Relaxed crystal structures

CaPr2Cu4P4 (P-3m1), relaxed in r2SCAN:
{"group": "P-3m1", "cell": {"a": 4.03, "c": 14.555}, "sites": [["Ca", "1a", 0, 0, 0], ["Pr", "2c", 0, 0, 0.2846], ["Cu", "2d", "1/3", "2/3", 0.1381], ["Cu", "2d", "1/3", "2/3", 0.5616], ["P", "2d", "1/3", "2/3", 0.3981], ["P", "2d", "1/3", "2/3", 0.8649]]}

CuSi3P4 (Pmm2), relaxed in r2SCAN:
{"group": "Pmm2", "cell": {"a": 7.297, "b": 3.941, "c": 4.987}, "sites": [["Cu", "1a", 0, 0, 0], ["Si", "2f", 0.2454, 0.5, 0.4895], ["Si", "1c", 0.5, 0, 0.9685], ["P", "1d", 0.5, 0.5, 0.2064], ["P", "1b", 0, 0.5, 0.2221], ["P", "2e", 0.2451, 0, 0.7239]]}

Cu2Si3P5 (Imm2), relaxed in r2SCAN:
{"group": "Imm2", "cell": {"a": 18.526, "b": 3.544, "c": 5.396}, "sites": [["Cu", "4c", 0.3981, 0, 0], ["Si", "2a", 0, 0, 0.0142], ["Si", "4c", 0.1974, 0, 0.9886], ["P", "2b", 0, 0.5, 0.2659], ["P", "4c", 0.2012, 0.5, 0.2508], ["P", "4c", 0.4024, 0.5, 0.2575]]}

CuSi6P3 (Imm2), relaxed in r2SCAN:
{"group": "Imm2", "cell": {"a": 18.755, "b": 3.747, "c": 5.345}, "sites": [["Cu", "2a", 0, 0, 0], ["P", "2b", 0, 0.5, 0.2397], ["Si", "4c", 0.0957, 0.5, 0.4837], ["P", "4c", 0.0956, 0, 0.7389], ["Si", "4c", 0.1985, 0, 0.9603], ["Si", "4c", 0.1964, 0.5, 0.2198]]}

Cu3Si4P7 (Imm2), relaxed in r2SCAN:
{"group": "Imm2", "cell": {"a": 25.804, "b": 3.54, "c": 5.421}, "sites": [["Cu", "2a", 0, 0, 0], ["Cu", "4c", 0.1445, 0, 0.994], ["Si", "4c", 0.2879, 0, 0.9813], ["Si", "4c", 0.4297, 0, 0.0074], ["P", "2b", 0, 0.5, 0.2548], ["P", "4c", 0.1407, 0.5, 0.2505], ["P", "4c", 0.285, 0.5, 0.2436], ["P", "4c", 0.4281, 0.5, 0.2584]]}

Cu3Si5P8 (Pmm2), relaxed in r2SCAN:
{"group": "Pmm2", "cell": {"a": 14.787, "b": 3.59, "c": 5.352}, "sites": [["Cu", "1a", 0, 0, 0], ["Si", "2f", 0.1233, 0.5, 0.493], ["Si", "2e", 0.2538, 0, 0.9943], ["Cu", "2f", 0.3729, 0.5, 0.5067], ["Si", "1c", 0.5, 0, 0.0196], ["P", "1b", 0, 0.5, 0.2568], ["P", "2e", 0.1257, 0, 0.7551], ["P", "2f", 0.2495, 0.5, 0.2554], ["P", "2e", 0.3777, 0, 0.7601], ["P", "1d", 0.5, 0.5, 0.2705]]}

Cu2Si3P5 (Cm), relaxed in r2SCAN:
{"group": "Cm", "cell": {"a": 12.372, "b": 3.565, "c": 9.158, "beta": 118.53}, "sites": [["Cu", "2a", 0, 0, 0], ["Cu", "2a", 0.6028, 0, 0.4117], ["Si", "2a", 0.2011, 0, 0.8058], ["Si", "2a", 0.3954, 0, 0.5965], ["Si", "2a", 0.7845, 0, 0.2038], ["P", "2a", 0.5958, 0, 0.1624], ["P", "2a", 0.8039, 0, 0.9652], ["P", "2a", 0.0009, 0, 0.7524], ["P", "2a", 0.2039, 0, 0.5643], ["P", "2a", 0.4016, 0, 0.3521]]}

Cu2Si3P5 (I-4m2), relaxed in r2SCAN:
{"group": "I-4m2", "cell": {"a": 3.607, "c": 27.368}, "sites": [["Si", "2a", 0, 0, 0], ["Cu", "4e", 0, 0, 0.4003], ["Si", "4e", 0, 0, 0.1977], ["P", "4f", 0, 0.5, 0.0502], ["P", "4f", 0, 0.5, 0.6502], ["P", "2c", 0, 0.5, 0.25]]}
